Relaxed structures from a DFT study of interstitial O at the coincidence interface of RuAl(110) with N-terminated TiN(111)

They can include metastable forms and reference structures, such as a clean host or a free molecule. Learned potentials proposed many of the starting structures, and made any amorphous part.

A slab (Al78N84ORu78Ti63), relaxed in r2SCAN with the first 68 atoms held:
304
Lattice="-2.9827 8.4365 0 -17.8964 -4.2182 0 0 0 32.23" pbc="T T F"
Ti -1.321 0.802 12.336
Ti -6.276 -0.769 12.412
Ti -9.238 -0.168 12.442
Ti -15.205 1.019 12.412
Ti -4.257 1.421 12.355
Ti -18.213 1.636 12.414
Ti -8.235 4.855 12.425
Ti -11.225 5.445 12.398
Ti -3.301 6.458 12.401
Ti -11.24 -2.417 12.469
Ti -17.233 -1.185 12.519
Ti -12.188 0.432 12.473
Ti -7.21 2.055 12.483
Ti -10.185 2.658 12.524
Ti -13.209 3.204 12.53
Ti -16.2 3.789 12.487
Ti -5.223 4.242 12.515
Ti -19.212 4.401 12.464
Ti -6.272 7.06 12.455
Ti -14.247 -1.791 12.582
Ti -2.273 3.633 12.556
N -3.921 3.05 13.396
N -17.866 3.3 13.392
N -6.909 3.782 13.394
N -1.998 5.39 13.387
N -2.969 8.17 13.4
N -2.942 0.342 13.499
N -0.981 2.365 13.473
N -14.887 2.618 13.476
N -9.933 4.431 13.505
N -4.916 5.973 13.455
N -12.853 -2.908 13.636
N -15.898 -2.361 13.563
N -10.828 -0.698 13.597
N -16.986 0.495 13.564
N -5.899 0.877 13.577
N -8.864 1.602 13.601
N -11.845 2.06 13.577
N -12.892 4.904 13.593
N -7.933 -1.406 13.687
N -13.88 -0.031 13.684
N -7.905 6.545 13.69
Ru -12.301 -0.96 15.003
Ru -15.267 -0.964 15.062
Ru -9.402 -0.799 15.101
Ru -6.415 -0.804 15.058
Al -1.974 1.276 15.077
Ru -9.4 3.31 15.141
Ru -12.399 3.364 15.148
Al -10.833 5.459 15.139
Al -16.813 -3.007 15.232
Ru -18.279 -0.886 15.155
Al -13.861 1.266 15.199
Al -10.934 1.277 15.225
Ru -6.46 3.392 15.242
Ru -6.472 7.604 15.171
Al -13.825 -3.034 15.338
Al -16.813 1.253 15.299
Al -7.927 1.266 15.298
Al -4.974 1.277 15.258
Ru -18.278 3.332 15.291
Ru -3.528 3.348 15.3
Ru -15.349 3.351 15.258
Al -13.794 5.417 15.286
Al -1.943 5.439 15.27
Al -7.901 5.463 15.307
Al -4.966 5.511 15.307
Ru -3.383 7.598 15.253
N -15.862 -2.291 6.54
N -7.932 -1.292 6.541
N -2.956 0.321 6.501
N -16.857 0.518 6.537
N -5.947 0.921 6.52
N -8.925 1.518 6.55
N -0.954 2.533 6.513
N -3.948 3.134 6.51
N -17.85 3.335 6.534
N -6.937 3.728 6.523
N -9.92 4.326 6.541
N -1.95 5.341 6.513
N -4.942 5.941 6.506
N -7.933 6.54 6.518
N -2.943 8.158 6.506
N -12.888 -2.898 6.559
N -10.907 -0.689 6.56
N -13.879 -0.087 6.559
N -11.898 2.117 6.563
N -14.872 2.725 6.558
N -12.898 4.931 6.558
Ti -2.617 2.022 7.247
Ti -4.607 7.643 7.237
Ti -14.541 -3.407 7.305
Ti -17.523 -2.799 7.264
Ti -9.58 -1.805 7.302
Ti -12.555 -1.201 7.317
Ti -15.535 -0.594 7.3
Ti -4.616 -0.192 7.252
Ti -18.522 0.012 7.269
Ti -7.596 0.407 7.294
Ti -10.57 1.007 7.322
Ti -13.548 1.609 7.317
Ti -16.531 2.217 7.289
Ti -5.604 2.622 7.268
Ti -19.515 2.822 7.255
Ti -8.588 3.219 7.293
Ti -11.57 3.818 7.309
Ti -14.55 4.423 7.317
Ti -3.614 4.832 7.263
Ti -6.6 5.428 7.265
Ti -9.584 6.028 7.278
N -17.191 -1.181 8.83
N -6.275 -0.77 8.814
N -9.256 -0.168 8.844
N -1.297 0.831 8.792
N -4.285 1.433 8.798
N -18.181 1.627 8.824
N -7.264 2.037 8.829
N -2.278 3.647 8.799
N -16.194 3.843 8.845
N -5.275 4.248 8.796
N -19.182 4.446 8.815
N -8.261 4.843 8.814
N -11.241 5.444 8.837
N -3.276 6.45 8.797
N -6.273 7.054 8.796
N -11.236 -2.387 8.858
N -14.208 -1.79 8.858
N -12.23 0.42 8.861
N -15.201 1.017 8.852
N -10.243 2.634 8.852
N -13.215 3.235 8.858
Ti -2.968 0.285 9.872
Ti -16.838 0.49 9.937
Ti -5.959 0.901 9.931
Ti -0.97 2.51 9.912
Ti -3.957 3.105 9.932
Ti -17.835 3.295 9.937
Ti -6.926 3.719 9.95
Ti -9.91 4.327 9.944
Ti -1.953 5.312 9.923
Ti -4.971 5.923 9.925
Ti -7.962 6.53 9.937
Ti -2.923 8.119 9.873
Ti -12.879 -2.907 9.996
Ti -15.857 -2.312 9.978
Ti -7.938 -1.312 9.962
Ti -10.869 -0.714 9.985
Ti -13.839 -0.125 9.979
Ti -8.911 1.514 9.996
Ti -11.892 2.108 9.993
Ti -14.867 2.703 9.97
Ti -12.897 4.932 9.97
N -17.523 -2.856 11.131
N -2.616 1.968 11.119
N -19.529 2.787 11.119
N -3.614 4.775 11.133
N -6.596 5.405 11.148
N -4.628 7.589 11.108
N -9.574 -1.838 11.206
N -12.56 -1.253 11.249
N -15.541 -0.675 11.231
N -4.615 -0.252 11.157
N -18.524 -0.066 11.171
N -7.584 0.371 11.21
N -10.566 0.978 11.226
N -13.549 1.544 11.21
N -16.536 2.158 11.172
N -5.601 2.583 11.156
N -8.591 3.196 11.189
N -11.568 3.767 11.205
N -14.531 4.357 11.218
N -17.51 4.993 11.196
N -9.571 6.003 11.164
Ru -12.37 1.203 17.229
Ru -0.471 1.227 17.234
Ru -3.416 1.258 17.25
Ru -9.419 5.466 17.227
Ru -15.367 -2.992 17.286
Al -16.83 -0.888 17.31
Al -13.863 -0.893 17.309
Al -10.889 -0.877 17.329
Al -7.874 -0.869 17.346
Al -4.927 -0.863 17.34
Ru -18.328 1.229 17.276
Ru -15.319 1.201 17.252
Ru -9.407 1.204 17.279
Ru -6.419 1.232 17.292
Al -13.821 3.342 17.317
Al -10.877 3.336 17.275
Al -7.937 3.34 17.344
Al -1.893 3.349 17.333
Ru -3.436 5.449 17.284
Ru -15.322 5.469 17.3
Ru -12.341 5.483 17.255
Ru -6.437 5.462 17.318
Al -4.968 7.564 17.325
Al -19.857 3.337 17.372
Al -16.817 3.339 17.385
Al -4.948 3.352 17.417
Al -16.868 -2.99 19.389
Al -13.86 -2.992 19.41
Ru -18.333 -0.878 19.415
Ru -15.355 -0.882 19.403
Ru -12.373 -0.88 19.412
Ru -9.39 -0.879 19.427
Ru -6.407 -0.873 19.427
Al -16.836 1.233 19.395
Al -13.851 1.23 19.396
Al -10.89 1.227 19.401
Al -7.912 1.23 19.419
Al -4.908 1.239 19.406
Al -1.938 1.235 19.39
Ru -18.341 3.344 19.432
Ru -15.333 3.338 19.42
Ru -12.356 3.335 19.391
Ru -9.409 3.337 19.407
Ru -6.434 3.336 19.449
Ru -3.414 3.341 19.437
Al -13.837 5.446 19.413
Al -4.922 5.447 19.416
Al -10.878 5.452 19.408
Al -7.929 5.45 19.407
Al -1.932 5.454 19.41
Ru -6.414 7.565 19.425
Ru -3.443 7.563 19.425
Ru -15.362 -2.991 21.519
Al -16.845 -0.882 21.52
Al -13.866 -0.884 21.516
Al -10.881 -0.88 21.519
Al -7.904 -0.877 21.532
Al -4.918 -0.874 21.532
Ru -18.331 1.23 21.528
Ru -15.354 1.228 21.52
Ru -12.371 1.229 21.526
Ru -9.398 1.234 21.534
Ru -6.409 1.235 21.536
Ru -3.425 1.238 21.534
Ru -0.448 1.232 21.523
Al -19.835 3.338 21.522
Al -16.842 3.34 21.513
Al -13.842 3.336 21.523
Al -10.887 3.343 21.534
Al -7.926 3.343 21.54
Al -4.916 3.344 21.526
Al -1.928 3.345 21.531
Ru -15.351 5.445 21.523
Ru -12.369 5.445 21.535
Ru -9.395 5.451 21.537
Ru -6.415 5.45 21.526
Ru -3.426 5.451 21.531
Al -4.922 7.561 21.53
Al -16.848 -2.988 23.623
Al -13.867 -2.989 23.616
Ru -18.336 -0.879 23.62
Ru -15.359 -0.886 23.61
Ru -12.378 -0.872 23.62
Ru -9.401 -0.865 23.632
Ru -6.404 -0.869 23.62
Al -16.837 1.226 23.641
Al -13.866 1.233 23.617
Al -10.887 1.231 23.626
Al -7.904 1.238 23.627
Al -4.922 1.24 23.649
Al -1.932 1.237 23.638
Ru -18.335 3.336 23.614
Ru -15.356 3.336 23.604
Ru -6.413 3.348 23.616
Ru -3.43 3.346 23.624
Al -13.867 5.436 23.628
Al -1.93 5.449 23.633
Al -10.882 5.462 23.645
Al -7.901 5.457 23.626
Al -4.92 5.455 23.628
Ru -6.404 7.568 23.621
Ru -3.423 7.559 23.619
Ru -12.361 3.332 23.662
Ru -9.403 3.336 23.667
Ru -18.327 -2.98 25.724
Ru -15.359 -3.005 25.712
Al -10.924 -0.956 25.676
Al -16.829 -0.871 25.708
Al -13.868 -0.914 25.705
Al -7.91 -0.888 25.722
Al -4.893 -0.819 25.715
Ru -18.33 1.229 25.725
Ru -15.3 1.217 25.718
Ru -6.461 1.228 25.724
Ru -3.417 1.258 25.732
Al -19.835 3.327 25.704
Al -16.842 3.305 25.706
Al -4.94 3.331 25.716
Al -13.883 3.361 25.689
Al -7.884 3.369 25.692
Al -1.924 3.352 25.708
Ru -15.387 5.42 25.719
Ru -3.437 5.445 25.721
Ru -12.402 5.488 25.733
Ru -9.341 5.526 25.733
Ru -6.407 5.472 25.723
Al -4.91 7.576 25.709
Ru -12.366 1.185 25.777
Ru -9.417 1.183 25.776
Al -10.864 3.532 25.765
O -10.89 2.08 26.814

A slab (Al78N84ORu78Ti63), relaxed in r2SCAN with the first 68 atoms held:
304
Lattice="-2.9827 8.4365 0 -17.8964 -4.2182 0 0 0 32.23" pbc="T T F"
Ti -1.321 0.802 12.336
Ti -6.276 -0.769 12.412
Ti -9.238 -0.168 12.442
Ti -15.205 1.019 12.412
Ti -4.257 1.421 12.355
Ti -18.213 1.636 12.414
Ti -8.235 4.855 12.425
Ti -11.225 5.445 12.398
Ti -3.301 6.458 12.401
Ti -11.24 -2.417 12.469
Ti -17.233 -1.185 12.519
Ti -12.188 0.432 12.473
Ti -7.21 2.055 12.483
Ti -10.185 2.658 12.524
Ti -13.209 3.204 12.53
Ti -16.2 3.789 12.487
Ti -5.223 4.242 12.515
Ti -19.212 4.401 12.464
Ti -6.272 7.06 12.455
Ti -14.247 -1.791 12.582
Ti -2.273 3.633 12.556
N -3.921 3.05 13.396
N -17.866 3.3 13.392
N -6.909 3.782 13.394
N -1.998 5.39 13.387
N -2.969 8.17 13.4
N -2.942 0.342 13.499
N -0.981 2.365 13.473
N -14.887 2.618 13.476
N -9.933 4.431 13.505
N -4.916 5.973 13.455
N -12.853 -2.908 13.636
N -15.898 -2.361 13.563
N -10.828 -0.698 13.597
N -16.986 0.495 13.564
N -5.899 0.877 13.577
N -8.864 1.602 13.601
N -11.845 2.06 13.577
N -12.892 4.904 13.593
N -7.933 -1.406 13.687
N -13.88 -0.031 13.684
N -7.905 6.545 13.69
Ru -12.301 -0.96 15.003
Ru -15.267 -0.964 15.062
Ru -9.402 -0.799 15.101
Ru -6.415 -0.804 15.058
Al -1.974 1.276 15.077
Ru -9.4 3.31 15.141
Ru -12.399 3.364 15.148
Al -10.833 5.459 15.139
Al -16.813 -3.007 15.232
Ru -18.279 -0.886 15.155
Al -13.861 1.266 15.199
Al -10.934 1.277 15.225
Ru -6.46 3.392 15.242
Ru -6.472 7.604 15.171
Al -13.825 -3.034 15.338
Al -16.813 1.253 15.299
Al -7.927 1.266 15.298
Al -4.974 1.277 15.258
Ru -18.278 3.332 15.291
Ru -3.528 3.348 15.3
Ru -15.349 3.351 15.258
Al -13.794 5.417 15.286
Al -1.943 5.439 15.27
Al -7.901 5.463 15.307
Al -4.966 5.511 15.307
Ru -3.383 7.598 15.253
N -15.862 -2.291 6.54
N -7.933 -1.292 6.541
N -2.956 0.321 6.501
N -16.857 0.518 6.537
N -5.947 0.921 6.52
N -8.925 1.519 6.55
N -0.954 2.533 6.512
N -3.948 3.134 6.51
N -17.85 3.335 6.534
N -6.937 3.728 6.523
N -9.92 4.326 6.541
N -1.95 5.341 6.513
N -4.942 5.941 6.506
N -7.933 6.54 6.518
N -2.943 8.158 6.506
N -12.888 -2.898 6.559
N -10.907 -0.689 6.56
N -13.879 -0.087 6.559
N -11.898 2.117 6.564
N -14.872 2.725 6.558
N -12.898 4.931 6.558
Ti -2.617 2.022 7.247
Ti -4.607 7.643 7.237
Ti -14.542 -3.407 7.305
Ti -17.523 -2.799 7.264
Ti -9.581 -1.805 7.302
Ti -12.555 -1.201 7.317
Ti -15.535 -0.594 7.3
Ti -4.616 -0.192 7.252
Ti -18.522 0.012 7.269
Ti -7.596 0.407 7.294
Ti -10.57 1.007 7.322
Ti -13.548 1.609 7.317
Ti -16.531 2.217 7.29
Ti -5.604 2.622 7.268
Ti -19.515 2.822 7.255
Ti -8.588 3.219 7.293
Ti -11.57 3.818 7.309
Ti -14.55 4.423 7.317
Ti -3.614 4.832 7.263
Ti -6.6 5.428 7.264
Ti -9.584 6.028 7.278
N -17.191 -1.181 8.83
N -6.275 -0.77 8.814
N -9.256 -0.168 8.844
N -1.297 0.831 8.792
N -4.285 1.433 8.798
N -18.181 1.627 8.824
N -7.264 2.037 8.83
N -2.278 3.647 8.799
N -16.194 3.843 8.845
N -5.275 4.248 8.796
N -19.182 4.446 8.815
N -8.261 4.843 8.814
N -11.241 5.444 8.837
N -3.276 6.45 8.797
N -6.273 7.054 8.796
N -11.236 -2.387 8.858
N -14.208 -1.79 8.858
N -12.23 0.42 8.861
N -15.201 1.017 8.852
N -10.243 2.634 8.852
N -13.215 3.235 8.858
Ti -2.967 0.286 9.872
Ti -16.838 0.49 9.937
Ti -5.959 0.9 9.931
Ti -0.97 2.51 9.912
Ti -3.957 3.105 9.932
Ti -17.834 3.295 9.937
Ti -6.926 3.719 9.95
Ti -9.91 4.327 9.944
Ti -1.953 5.312 9.923
Ti -4.971 5.923 9.925
Ti -7.962 6.531 9.937
Ti -2.922 8.119 9.873
Ti -12.879 -2.907 9.996
Ti -15.857 -2.312 9.978
Ti -7.937 -1.311 9.962
Ti -10.868 -0.714 9.985
Ti -13.838 -0.125 9.979
Ti -8.911 1.513 9.996
Ti -11.892 2.108 9.994
Ti -14.867 2.703 9.97
Ti -12.897 4.932 9.97
N -17.523 -2.856 11.131
N -2.616 1.968 11.119
N -19.529 2.787 11.119
N -3.614 4.775 11.133
N -6.596 5.405 11.148
N -4.628 7.589 11.108
N -9.574 -1.838 11.206
N -12.56 -1.253 11.249
N -15.541 -0.675 11.231
N -4.615 -0.252 11.157
N -18.524 -0.066 11.171
N -7.584 0.371 11.21
N -10.566 0.978 11.226
N -13.549 1.544 11.211
N -16.536 2.159 11.172
N -5.601 2.583 11.156
N -8.591 3.196 11.188
N -11.568 3.767 11.205
N -14.531 4.357 11.218
N -17.51 4.993 11.196
N -9.571 6.003 11.164
Ru -15.32 1.201 17.25
Ru -12.37 1.203 17.227
Ru -0.471 1.23 17.235
Ru -9.419 5.469 17.227
Ru -15.367 -2.989 17.286
Al -16.831 -0.886 17.313
Al -13.863 -0.89 17.311
Al -10.89 -0.873 17.332
Al -7.874 -0.866 17.347
Al -4.927 -0.861 17.341
Ru -18.328 1.232 17.276
Ru -9.406 1.206 17.278
Ru -6.418 1.234 17.292
Ru -3.415 1.26 17.25
Al -13.822 3.344 17.314
Al -10.877 3.337 17.274
Al -7.937 3.342 17.342
Al -1.892 3.352 17.336
Ru -15.323 5.474 17.298
Ru -12.341 5.487 17.253
Ru -6.437 5.464 17.318
Ru -3.436 5.45 17.285
Al -4.967 7.565 17.325
Al -19.857 3.339 17.373
Al -16.819 3.342 17.384
Al -4.946 3.355 17.415
Al -16.867 -2.986 19.391
Al -13.861 -2.987 19.409
Ru -18.33 -0.874 19.42
Ru -15.354 -0.879 19.408
Ru -12.373 -0.874 19.419
Ru -9.392 -0.871 19.43
Ru -6.409 -0.867 19.429
Al -16.835 1.239 19.393
Al -13.851 1.235 19.39
Al -10.891 1.233 19.397
Al -7.911 1.236 19.417
Al -4.908 1.243 19.405
Al -1.935 1.24 19.39
Ru -18.341 3.349 19.434
Ru -15.334 3.346 19.416
Ru -12.359 3.342 19.386
Ru -9.406 3.343 19.403
Ru -6.43 3.34 19.445
Ru -3.414 3.345 19.438
Al -13.842 5.453 19.408
Al -10.877 5.457 19.401
Al -7.926 5.455 19.406
Al -4.924 5.452 19.418
Al -1.933 5.459 19.409
Ru -6.414 7.569 19.426
Ru -3.444 7.568 19.425
Ru -15.358 -2.983 21.523
Al -16.836 -0.873 21.536
Al -13.862 -0.876 21.533
Al -10.887 -0.871 21.538
Al -7.907 -0.866 21.542
Al -4.919 -0.866 21.535
Ru -18.333 1.237 21.522
Ru -15.348 1.234 21.514
Ru -12.374 1.232 21.524
Ru -9.399 1.238 21.53
Ru -6.41 1.239 21.534
Ru -3.423 1.243 21.529
Ru -0.445 1.24 21.525
Al -19.837 3.345 21.522
Al -16.84 3.345 21.514
Al -13.85 3.346 21.509
Al -10.886 3.349 21.514
Al -7.917 3.348 21.528
Al -4.918 3.349 21.529
Al -1.928 3.351 21.531
Ru -15.351 5.459 21.526
Ru -12.371 5.46 21.523
Ru -9.395 5.461 21.53
Ru -6.417 5.457 21.531
Ru -3.429 5.457 21.531
Al -4.923 7.567 21.533
Al -16.847 -2.978 23.624
Al -13.863 -2.987 23.623
Ru -18.335 -0.872 23.625
Ru -15.343 -0.872 23.638
Ru -12.375 -0.873 23.648
Ru -9.404 -0.871 23.644
Ru -6.412 -0.865 23.631
Al -16.841 1.233 23.615
Al -13.863 1.243 23.622
Al -10.888 1.245 23.632
Al -7.906 1.238 23.63
Al -4.916 1.241 23.634
Al -1.934 1.24 23.634
Ru -18.338 3.344 23.614
Ru -15.354 3.344 23.611
Ru -6.412 3.349 23.621
Ru -12.372 3.351 23.615
Ru -9.395 3.351 23.622
Ru -3.424 3.351 23.625
Al -13.864 5.45 23.624
Al -10.885 5.463 23.626
Al -7.905 5.461 23.64
Al -4.921 5.458 23.633
Al -1.931 5.455 23.63
Ru -6.412 7.569 23.628
Ru -3.426 7.567 23.62
Ru -15.376 -2.986 25.714
Al -16.857 -0.878 25.719
Al -7.89 -0.856 25.726
Al -4.924 -0.876 25.718
Ru -15.377 1.238 25.713
Ru -12.388 1.221 25.698
Ru -9.376 1.248 25.722
Ru -6.404 1.248 25.726
Ru -3.425 1.241 25.727
Ru -0.444 1.233 25.725
Ru -18.318 1.252 25.717
Al -19.836 3.334 25.705
Al -10.905 3.321 25.687
Al -16.828 3.38 25.68
Al -13.865 3.351 25.666
Al -7.896 3.363 25.71
Al -4.916 3.351 25.708
Al -1.924 3.357 25.712
Ru -9.412 5.449 25.729
Ru -15.346 5.48 25.693
Ru -12.355 5.468 25.719
Ru -6.406 5.458 25.73
Ru -3.427 5.456 25.724
Al -4.918 7.565 25.709
Al -13.942 -0.877 25.825
Al -10.811 -0.857 25.829
O -12.378 -0.874 26.762

A slab (Al78N84ORu78Ti63), relaxed in r2SCAN with the first 68 atoms held:
304
Lattice="-2.9827 8.4365 0 -17.8964 -4.2182 0 0 0 32.23" pbc="T T F"
Ti -1.321 0.802 12.336
Ti -6.276 -0.769 12.412
Ti -9.238 -0.168 12.442
Ti -15.205 1.019 12.412
Ti -4.257 1.421 12.355
Ti -18.213 1.636 12.414
Ti -8.235 4.855 12.425
Ti -11.225 5.445 12.398
Ti -3.301 6.458 12.401
Ti -11.24 -2.417 12.469
Ti -17.233 -1.185 12.519
Ti -12.188 0.432 12.473
Ti -7.21 2.055 12.483
Ti -10.185 2.658 12.524
Ti -13.209 3.204 12.53
Ti -16.2 3.789 12.487
Ti -5.223 4.242 12.515
Ti -19.212 4.401 12.464
Ti -6.272 7.06 12.455
Ti -14.247 -1.791 12.582
Ti -2.273 3.633 12.556
N -3.921 3.05 13.396
N -17.866 3.3 13.392
N -6.909 3.782 13.394
N -1.998 5.39 13.387
N -2.969 8.17 13.4
N -2.942 0.342 13.499
N -0.981 2.365 13.473
N -14.887 2.618 13.476
N -9.933 4.431 13.505
N -4.916 5.973 13.455
N -12.853 -2.908 13.636
N -15.898 -2.361 13.563
N -10.828 -0.698 13.597
N -16.986 0.495 13.564
N -5.899 0.877 13.577
N -8.864 1.602 13.601
N -11.845 2.06 13.577
N -12.892 4.904 13.593
N -7.933 -1.406 13.687
N -13.88 -0.031 13.684
N -7.905 6.545 13.69
Ru -12.301 -0.96 15.003
Ru -15.267 -0.964 15.062
Ru -9.402 -0.799 15.101
Ru -6.415 -0.804 15.058
Al -1.974 1.276 15.077
Ru -9.4 3.31 15.141
Ru -12.399 3.364 15.148
Al -10.833 5.459 15.139
Al -16.813 -3.007 15.232
Ru -18.279 -0.886 15.155
Al -13.861 1.266 15.199
Al -10.934 1.277 15.225
Ru -6.46 3.392 15.242
Ru -6.472 7.604 15.171
Al -13.825 -3.034 15.338
Al -16.813 1.253 15.299
Al -7.927 1.266 15.298
Al -4.974 1.277 15.258
Ru -18.278 3.332 15.291
Ru -3.528 3.348 15.3
Ru -15.349 3.351 15.258
Al -13.794 5.417 15.286
Al -1.943 5.439 15.27
Al -7.901 5.463 15.307
Al -4.966 5.511 15.307
Ru -3.383 7.598 15.253
O -9.353 3.901 5.408
N -10.064 4.416 6.414
N -15.866 -2.288 6.538
N -2.952 0.319 6.5
N -16.86 0.52 6.536
N -5.939 0.916 6.532
N -8.942 1.476 6.547
N -0.95 2.533 6.512
N -3.933 3.133 6.514
N -17.853 3.337 6.534
N -6.856 3.749 6.508
N -1.946 5.343 6.513
N -4.931 5.944 6.511
N -7.952 6.528 6.532
N -2.94 8.159 6.505
N -12.902 -2.889 6.557
N -7.943 -1.273 6.556
N -10.92 -0.679 6.568
N -13.887 -0.083 6.556
N -11.91 2.143 6.575
N -14.882 2.728 6.558
N -12.929 4.945 6.569
Ti -8.587 3.243 7.055
Ti -4.599 7.645 7.241
Ti -14.551 -3.404 7.308
Ti -17.524 -2.799 7.268
Ti -9.598 -1.79 7.318
Ti -12.567 -1.194 7.323
Ti -15.542 -0.593 7.302
Ti -4.605 -0.188 7.256
Ti -18.522 0.012 7.272
Ti -7.596 0.421 7.313
Ti -10.581 1.014 7.339
Ti -13.57 1.609 7.32
Ti -2.607 2.019 7.252
Ti -16.54 2.218 7.292
Ti -5.579 2.616 7.282
Ti -19.515 2.823 7.258
Ti -14.579 4.431 7.324
Ti -3.603 4.832 7.269
Ti -6.58 5.428 7.28
Ti -9.58 6.111 7.338
Ti -11.666 3.811 7.374
N -17.19 -1.179 8.83
N -6.274 -0.774 8.816
N -9.262 -0.167 8.849
N -1.294 0.832 8.792
N -15.201 1.019 8.85
N -4.279 1.43 8.799
N -18.179 1.629 8.824
N -7.252 2.024 8.834
N -10.255 2.638 8.843
N -2.275 3.648 8.8
N -16.196 3.847 8.845
N -5.272 4.249 8.796
N -19.182 4.447 8.815
N -8.271 4.836 8.787
N -11.233 5.439 8.821
N -3.273 6.451 8.798
N -6.27 7.056 8.8
N -11.241 -2.383 8.862
N -14.211 -1.787 8.858
N -12.236 0.422 8.864
N -13.222 3.234 8.857
Ti -2.965 0.284 9.876
Ti -16.837 0.493 9.938
Ti -5.963 0.895 9.931
Ti -0.969 2.511 9.915
Ti -3.957 3.104 9.937
Ti -17.835 3.296 9.939
Ti -6.938 3.716 9.928
Ti -9.9 4.32 9.912
Ti -1.952 5.313 9.924
Ti -4.972 5.921 9.93
Ti -7.957 6.528 9.945
Ti -2.922 8.119 9.875
Ti -12.88 -2.904 9.999
Ti -15.858 -2.311 9.98
Ti -7.943 -1.313 9.982
Ti -10.87 -0.714 9.988
Ti -13.841 -0.126 9.983
Ti -8.914 1.524 9.977
Ti -11.896 2.106 10.002
Ti -14.863 2.708 9.97
Ti -12.9 4.939 9.991
N -17.523 -2.855 11.132
N -2.616 1.969 11.12
N -19.528 2.788 11.12
N -3.613 4.774 11.133
N -6.597 5.401 11.144
N -4.626 7.589 11.11
N -9.577 -1.838 11.212
N -15.541 -0.674 11.231
N -4.612 -0.255 11.162
N -18.523 -0.065 11.171
N -7.585 0.375 11.211
N -10.565 0.98 11.226
N -13.551 1.545 11.214
N -16.537 2.159 11.173
N -5.602 2.583 11.153
N -8.591 3.195 11.181
N -11.569 3.767 11.205
N -14.534 4.358 11.222
N -17.511 4.994 11.196
N -9.571 5.999 11.162
N -12.561 -1.252 11.252
Ru -12.37 1.204 17.228
Ru -0.471 1.229 17.234
Ru -3.415 1.26 17.25
Ru -9.419 5.468 17.227
Ru -15.367 -2.99 17.287
Al -16.83 -0.886 17.311
Al -13.864 -0.89 17.309
Al -10.889 -0.874 17.328
Al -7.874 -0.867 17.346
Al -4.926 -0.861 17.34
Ru -18.328 1.232 17.277
Ru -15.32 1.203 17.251
Ru -9.406 1.206 17.278
Ru -6.418 1.234 17.291
Al -13.822 3.343 17.315
Al -10.877 3.337 17.274
Al -7.936 3.342 17.343
Al -1.893 3.352 17.334
Ru -15.323 5.472 17.3
Ru -12.342 5.485 17.254
Ru -6.437 5.463 17.318
Ru -3.436 5.451 17.285
Al -4.967 7.565 17.326
Al -19.857 3.339 17.374
Al -16.819 3.341 17.385
Al -4.946 3.354 17.416
Al -16.867 -2.985 19.391
Al -13.862 -2.986 19.411
Ru -18.332 -0.873 19.416
Ru -15.354 -0.876 19.404
Ru -12.373 -0.874 19.413
Ru -9.391 -0.874 19.426
Ru -6.407 -0.868 19.425
Al -16.835 1.239 19.396
Al -13.853 1.236 19.395
Al -10.891 1.233 19.399
Al -7.911 1.235 19.416
Al -4.907 1.244 19.405
Al -1.935 1.24 19.39
Ru -15.335 3.346 19.417
Ru -12.359 3.343 19.387
Ru -9.407 3.343 19.403
Ru -6.431 3.341 19.446
Ru -3.414 3.345 19.438
Ru -18.34 3.35 19.435
Al -13.84 5.453 19.413
Al -10.877 5.458 19.404
Al -7.927 5.455 19.407
Al -4.923 5.452 19.417
Al -1.934 5.46 19.41
Ru -6.414 7.569 19.426
Ru -3.443 7.568 19.426
Ru -15.36 -2.982 21.525
Al -16.843 -0.872 21.523
Al -13.866 -0.874 21.521
Al -10.883 -0.873 21.526
Al -7.901 -0.869 21.53
Al -4.919 -0.867 21.534
Ru -18.333 1.238 21.525
Ru -15.351 1.237 21.522
Ru -12.373 1.234 21.525
Ru -9.397 1.236 21.53
Ru -6.41 1.239 21.534
Ru -3.423 1.243 21.53
Ru -0.445 1.239 21.525
Al -19.836 3.345 21.524
Al -16.839 3.347 21.518
Al -13.851 3.345 21.513
Al -10.887 3.346 21.518
Al -7.918 3.347 21.53
Al -4.919 3.349 21.529
Al -1.927 3.351 21.53
Ru -15.351 5.455 21.528
Ru -12.369 5.456 21.531
Ru -9.395 5.459 21.534
Ru -6.417 5.456 21.531
Ru -3.429 5.457 21.531
Al -4.922 7.566 21.533
Al -16.848 -2.979 23.63
Al -13.865 -2.98 23.627
Ru -18.336 -0.87 23.621
Ru -15.355 -0.872 23.619
Ru -12.375 -0.872 23.62
Ru -9.393 -0.87 23.625
Ru -6.41 -0.867 23.628
Al -16.843 1.238 23.628
Al -13.863 1.238 23.63
Al -10.886 1.238 23.634
Al -7.904 1.24 23.635
Al -4.917 1.24 23.635
Al -1.933 1.24 23.635
Ru -18.336 3.347 23.617
Ru -15.352 3.347 23.615
Ru -12.373 3.348 23.618
Ru -9.397 3.347 23.624
Ru -6.413 3.348 23.624
Ru -3.426 3.35 23.623
Al -13.863 5.457 23.633
Al -10.883 5.458 23.639
Al -7.904 5.458 23.639
Al -4.921 5.458 23.634
Al -1.932 5.457 23.629
Ru -6.41 7.569 23.626
Ru -3.425 7.566 23.622
Ru -15.357 -2.98 25.722
Al -16.845 -0.868 25.706
Al -13.867 -0.869 25.706
Al -10.886 -0.87 25.709
Al -7.902 -0.869 25.712
Al -4.918 -0.872 25.712
Ru -18.336 1.242 25.722
Ru -15.355 1.244 25.723
Ru -12.376 1.239 25.728
Ru -9.394 1.238 25.73
Ru -6.408 1.24 25.728
Ru -3.425 1.24 25.729
Ru -0.441 1.239 25.727
Al -19.829 3.348 25.705
Al -16.846 3.35 25.702
Al -10.887 3.348 25.709
Al -7.903 3.348 25.71
Al -4.917 3.349 25.709
Al -1.931 3.35 25.707
Al -13.865 3.351 25.704
Ru -15.359 5.457 25.724
Ru -12.376 5.46 25.73
Ru -9.394 5.456 25.733
Ru -6.408 5.454 25.73
Ru -3.424 5.457 25.724
Al -4.916 7.565 25.71
